Relaxed structures: VN on CdSe(000-1)

The contact is strained to fit the semiconductor's face, in one or more orientations, and the learned potential PET-MAD chose the terminations. DFT then relaxed each cell, with the semiconductor's middle held.

A periodic cell with two interfaces (Cd27N45Se34V50), relaxed in r2SCAN:
156
Lattice="8.6923 0 0 4.3461 7.5277 0 -2.8051 -1.0916 39.732" pbc="T T T"
Cd 2.173 1.255 1.332
Cd 6.519 1.255 1.332
Cd 4.346 5.019 1.332
Cd 8.692 5.019 1.332
Se 0 0 2.212
Se 4.346 0 2.212
Se 2.173 3.764 2.212
Se 6.519 3.764 2.212
Cd 0 0 4.877
Cd 4.346 0 4.877
Cd 2.173 3.764 4.877
Cd 6.519 3.764 4.877
Se 2.173 1.255 5.757
Se 6.519 1.255 5.757
Se 4.346 5.018 5.757
Se 8.692 5.018 5.757
Cd 6.541 1.408 8.357
Cd 4.195 5.034 8.438
Cd 8.842 5.132 8.413
Cd 2.249 1.193 8.454
Se 6.536 3.968 9.13
Se -0.08 0.013 9.281
Se 4.517 0.061 9.412
Se 2.109 3.636 9.529
Cd 6.745 -0.25 11.293
Cd 6.699 4.659 11.654
Cd 1.594 2.934 12.154
Se 7.542 2.093 12.489
Se 9.353 5.545 12.53
Se 4.52 5.962 12.692
Se 2.751 0.192 12.778
Se 4.457 2.805 12.774
V 2.903 1.949 14.544
V 5.811 2.014 14.647
V 4.409 4.438 14.637
V 8.606 6.882 14.57
V 8.643 1.976 14.687
V 10.077 4.509 14.711
V 5.819 6.91 14.677
N 7.231 1.043 15.532
N 2.887 3.666 15.547
N 4.424 1.039 15.565
N 1.401 1.073 15.567
N 5.83 3.587 15.6
N 8.703 3.626 15.567
N 7.223 6.089 15.599
N 10.173 6.136 15.583
N 4.37 6.113 15.662
V 5.921 0.127 16.663
V -0.094 0.276 16.745
V 1.479 2.736 16.744
V 5.814 5.159 16.735
V 8.625 5.34 16.739
V 2.931 0.288 16.763
V 4.311 2.766 16.751
V 7.365 2.759 16.771
V 2.992 5.332 16.784
N 5.815 1.944 17.852
N 10.129 4.48 17.911
N 5.809 6.955 17.886
N 2.908 1.938 18.014
N 8.729 1.929 18.017
N 4.366 4.425 17.995
N 7.274 4.433 18.022
N 8.706 6.964 17.987
N 11.601 6.955 18.021
V 4.506 1.233 19.164
V 7.1 1.232 19.188
V 5.816 3.448 19.225
V 8.856 3.723 19.233
V 2.775 3.754 19.202
V 4.517 6.229 19.213
V 7.153 6.22 19.199
V 1.478 0.931 19.26
V 10.137 6.058 19.262
N 1.498 2.718 20.344
N 3.038 0.226 20.36
N -0.08 0.257 20.372
N 5.824 0.284 20.398
N 4.274 2.755 20.354
N 7.364 2.752 20.359
N 5.811 5.246 20.37
N 3.018 5.267 20.361
N 8.624 5.254 20.382
V 1.479 -0.486 21.475
V 0.171 1.819 21.532
V 2.831 1.761 21.516
V 5.817 2.084 21.511
V 1.494 4.468 21.471
V 2.854 6.776 21.523
V 8.887 6.787 21.521
V 4.531 4.247 21.571
V 7.117 4.267 21.555
N 4.374 1.083 22.743
N 7.263 1.076 22.741
N 2.934 3.59 22.713
N 8.706 3.582 22.695
N 4.421 6.075 22.717
N 7.274 6.1 22.713
N 1.455 1.088 22.824
N 10.146 6.046 22.798
N 5.815 3.568 22.907
V -0.058 0.169 23.94
V 2.916 0.278 23.917
V 2.961 5.362 23.852
V 4.269 2.711 24.035
V 7.334 2.693 23.976
V 1.463 2.915 24.006
V 8.595 5.232 23.983
V 5.999 5.27 24.015
V 5.829 0.364 24.052
N 1.459 -0.606 25.115
N 4.378 -0.573 25.082
N 0.051 1.937 25.054
N 2.856 1.932 25.129
N 5.796 1.851 25.1
N -1.449 -0.526 25.158
N 4.41 4.435 25.195
N 1.488 4.476 25.154
N 7.158 4.377 25.337
V 1.427 1.136 26.003
V 4.275 6.109 26.118
V 7.343 6.137 26.116
V 10.176 6.061 26.082
V 5.772 3.206 26.209
V 3.021 3.563 26.244
V 8.671 3.59 26.194
Se 4.181 2.122 27.832
Se 7.546 2.066 27.764
Se 1.48 -0.446 27.915
Se 2.976 5.372 28.002
Se 8.636 5.362 27.992
Cd 7.938 2.747 30.269
Cd 3.799 2.743 30.362
Cd 10.262 6.285 30.566
Cd 5.894 6.605 30.603
Se -0.711 0.231 31.325
Se 3.815 0.207 31.322
Se 1.514 3.762 31.294
Se 5.885 4.063 31.318
Cd -0.632 0.163 33.975
Cd 3.714 0.163 33.975
Cd 1.541 3.927 33.975
Cd 5.887 3.927 33.975
Se 3.714 2.672 34.855
Se 8.06 2.672 34.855
Se 5.887 6.436 34.855
Se 10.233 6.436 34.855
Cd 3.714 2.672 37.52
Cd 8.06 2.672 37.52
Cd 5.887 6.436 37.52
Cd 10.233 6.436 37.52
Se -0.632 0.163 38.4
Se 3.714 0.163 38.4
Se 1.541 3.927 38.4
Se 5.887 3.927 38.4

A periodic cell with two interfaces (Cd20N35Se26V37), relaxed in r2SCAN:
118
Lattice="6.5192 3.7639 0 -6.5192 3.7639 0 -0.6829 -2.7047 40.2156" pbc="T T T"
Cd -2.173 1.255 1.332
Cd 2.173 1.255 1.332
Cd 0 5.019 1.332
Se 0 0 2.212
Se -2.173 3.764 2.212
Se 2.173 3.764 2.212
Cd 0 0 4.877
Cd -2.173 3.764 4.877
Cd 2.173 3.764 4.877
Se -2.173 1.255 5.757
Se 2.173 1.255 5.757
Se 0 5.019 5.757
Cd -2.32 1.182 8.444
Cd 2.16 1.413 8.415
Cd 0.145 4.932 8.406
Se 0.005 -0.023 9.201
Se -2.172 3.785 9.172
Se 2.161 3.756 9.543
Cd 0.434 -0.218 11.718
Cd -2.13 3.86 11.735
Se -0.865 1.871 12.995
Se 2.85 3.988 13.129
Se -4.146 3.982 13.395
Se -0.482 5.35 13.369
V 1.604 5.378 14.929
V -2.096 0.925 14.956
V 2.69 2.401 15.012
V -0.337 3.19 15.005
N 1.342 3.586 15.801
N -3.3 2.048 15.895
N 4.181 3.037 15.934
N -0.533 1.47 15.956
N -6.05 2.61 16.012
N -1.447 4.173 15.981
N 2.328 0.949 16.079
V -0.775 -0.218 17.007
V 4.006 1.37 17.113
V 0.955 2.013 17.078
V -1.837 2.553 17.135
V -4.435 3.188 17.071
V 2.887 4.163 17.108
V 0.109 4.764 17.136
N 2.585 2.535 18.23
N 0.731 0.39 18.321
N -2.098 0.961 18.369
N -4.883 1.48 18.362
N 5.402 2.071 18.396
N -0.218 3.117 18.373
N -2.994 3.665 18.429
V 1.492 3.556 19.549
V 2.192 1.121 19.558
V -0.406 1.468 19.55
V -3.412 1.978 19.562
V 3.943 3.146 19.563
V -6.116 2.613 19.67
V -1.456 4.279 19.673
N -0.934 -0.042 20.738
N -1.76 2.593 20.692
N -4.495 3.21 20.749
N 3.808 1.506 20.795
N 0.132 4.688 20.757
N -3.657 0.519 20.857
N 0.969 2.067 20.861
V 2.575 2.626 21.821
V 0.667 0.316 21.923
V -5.007 1.677 21.916
V 5.461 2.128 21.869
V -2.088 1.189 22.035
V -0.385 3.158 22.056
V -2.903 3.576 22.054
N 4.101 3.144 23.144
N 2.237 1 23.162
N -0.5 1.5 23.178
N -3.464 2.029 23.228
N 1.314 3.682 23.192
N -1.435 4.332 23.233
N -6.172 2.589 23.267
V -1.846 2.603 24.172
V 3.79 1.54 24.387
V 1.032 2.065 24.422
V -4.675 3.247 24.426
V -0.957 -0.277 24.492
V -3.692 0.273 24.477
V 0.195 4.761 24.535
N -2.094 1.033 25.466
N 0.641 0.39 25.601
N -4.834 1.511 25.618
N 5.346 2.076 25.591
N -3.016 3.657 25.565
N 2.589 2.553 25.671
N -0.302 3.106 25.666
V -0.524 1.423 26.546
V -3.308 2.005 26.549
V 2.19 1.009 26.581
V -1.405 4.367 26.598
V 1.348 3.68 26.776
Se -2.786 0.311 28.227
Se -6.419 1.533 28.305
Se -2.993 3.693 28.401
Se 0.853 1.848 28.48
Cd -2.891 1.048 30.777
Cd -0.65 4.759 30.797
Cd 1.516 1.064 31.194
Se -5.01 2.283 31.799
Se -0.745 2.301 31.795
Se 3.74 2.307 31.782
Cd -5.029 2.314 34.459
Cd -0.683 2.314 34.459
Cd 3.663 2.314 34.459
Se -2.856 1.059 35.339
Se 1.49 1.059 35.339
Se -0.683 4.823 35.339
Cd -2.856 1.059 38.004
Cd 1.49 1.059 38.004
Cd -0.683 4.823 38.004
Se -5.029 2.314 38.883
Se -0.683 2.314 38.883
Se 3.663 2.314 38.883
